Relaxed structures: R-3m PtCoO2(0001) on I4/mmm TiAl3(112)

4 cells of PtCoO2(0001) on 1 of TiAl3(112), with [10-10] along [11-1]; the film is strained by +3.6% and −4.2% in the plane and +0.4% along its normal. The learned potential PET-MAD placed the film on the substrate, for up to three pairs of terminations. DFT then relaxed up to 6 Å on each side of the interface, with the rest of the substrate held and the rest of the film rigid, and the same atoms of each slab alone.

The interface (18 Al, 8 Co, 16 O, 8 Pt and 6 Ti atoms), relaxed in r2SCAN+rVV10:
56
Lattice="5.0545 0 0 0 5.3961 0 0 0 38.4" pbc="T T F"
Al 2.72 0.004 7.524
Al 0.319 1.389 7.577
Ti 2.913 2.7 7.631
Al 0.317 4.015 7.578
Ti 4.329 0.001 9.82
Al 1.809 1.349 9.848
Al 1.81 4.047 9.849
Al 4.361 2.699 9.884
Al 0.734 0 12.13
Al 3.261 1.349 12.13
Ti 0.734 2.698 12.13
Al 3.261 4.047 12.13
Ti 2.174 0 14.411
Al 4.701 1.349 14.411
Al 2.174 2.698 14.411
Al 4.701 4.047 14.411
Al 1.093 1.35 16.699
Ti 3.617 2.697 16.692
Al 1.093 4.044 16.699
Al 3.589 5.395 16.677
Ti 0.019 5.394 18.898
Al 2.602 1.361 18.985
Al 0.049 2.696 19.025
Al 2.603 4.031 18.986
Pt 1.691 2.695 20.939
Pt 1.654 5.393 20.948
Pt 4.206 1.334 20.981
Pt 4.207 4.056 20.981
O 4.182 1.349 23.14
O 1.657 2.694 23.124
O 4.182 4.039 23.14
O 1.657 5.392 23.126
Co 2.532 1.346 24.095
Co 0.007 2.694 24.101
Co 2.532 4.042 24.095
Co 0.005 5.392 24.097
O 0.885 1.343 25.07
O 3.411 2.694 25.072
O 0.885 4.044 25.07
O 3.411 5.392 25.07
Pt 0.877 1.345 27.073
Pt 3.404 2.695 27.073
Pt 0.877 4.043 27.073
Pt 3.404 5.393 27.073
O 0.869 1.347 29.044
O 3.397 2.696 29.044
O 0.869 4.045 29.044
O 3.397 5.394 29.044
Co 4.28 1.347 30.05
Co 1.753 2.696 30.05
Co 4.28 4.045 30.05
Co 1.753 5.394 30.05
O 2.615 1.348 30.93
O 0.088 2.697 30.93
O 2.615 4.046 30.93
O 0.088 5.395 30.93

The slab of I4/mmm TiAl3(112) alone (18 Al and 6 Ti atoms), relaxed in r2SCAN+rVV10:
24
Lattice="5.0545 0 0 0 5.3961 0 0 0 25.6" pbc="T T F"
Al 2.72 0.004 7.05
Al 0.319 1.389 7.104
Al 0.317 4.015 7.105
Ti 2.913 2.7 7.158
Ti 4.329 0.001 9.347
Al 1.809 1.349 9.375
Al 4.361 2.699 9.41
Al 1.81 4.047 9.375
Al 0.734 0 11.657
Al 3.261 1.349 11.657
Ti 0.734 2.698 11.657
Al 3.261 4.047 11.657
Ti 2.174 0 13.938
Al 4.701 1.349 13.938
Al 2.174 2.698 13.938
Al 4.701 4.047 13.938
Al 3.598 0 16.191
Al 1.093 1.347 16.23
Al 1.093 4.05 16.23
Ti 3.631 2.699 16.274
Ti 5.037 0.001 18.423
Al 2.554 1.303 18.512
Al 2.555 4.095 18.512
Al 0.155 2.7 18.614

The strained slab of R-3m PtCoO2(0001) alone (8 Co, 16 O and 8 Pt atoms), relaxed in r2SCAN+rVV10:
32
Lattice="5.0545 0 0 0 5.3961 0 0 0 23.04" pbc="T T F"
Pt 4.239 1.343 6.612
Pt 1.712 2.692 6.612
Pt 4.239 4.041 6.612
Pt 1.712 5.39 6.612
O 4.202 1.34 8.647
O 1.675 2.689 8.646
O 4.202 4.038 8.646
O 1.675 5.387 8.647
Co 2.553 1.34 9.616
Co 0.026 2.689 9.617
Co 2.553 4.038 9.617
Co 0.026 5.387 9.617
O 0.902 1.34 10.594
O 3.43 2.688 10.594
O 0.903 4.038 10.594
O 3.43 5.387 10.594
Pt 0.895 1.341 12.6
Pt 3.422 2.69 12.6
Pt 0.895 4.039 12.6
Pt 3.422 5.388 12.6
O 0.887 1.342 14.572
O 3.415 2.691 14.572
O 0.887 4.04 14.572
O 3.415 5.389 14.572
Co 4.298 1.343 15.577
Co 1.771 2.692 15.577
Co 4.298 4.041 15.577
Co 1.771 5.39 15.577
O 2.633 1.343 16.458
O 0.106 2.692 16.458
O 2.633 4.042 16.458
O 0.106 5.391 16.458
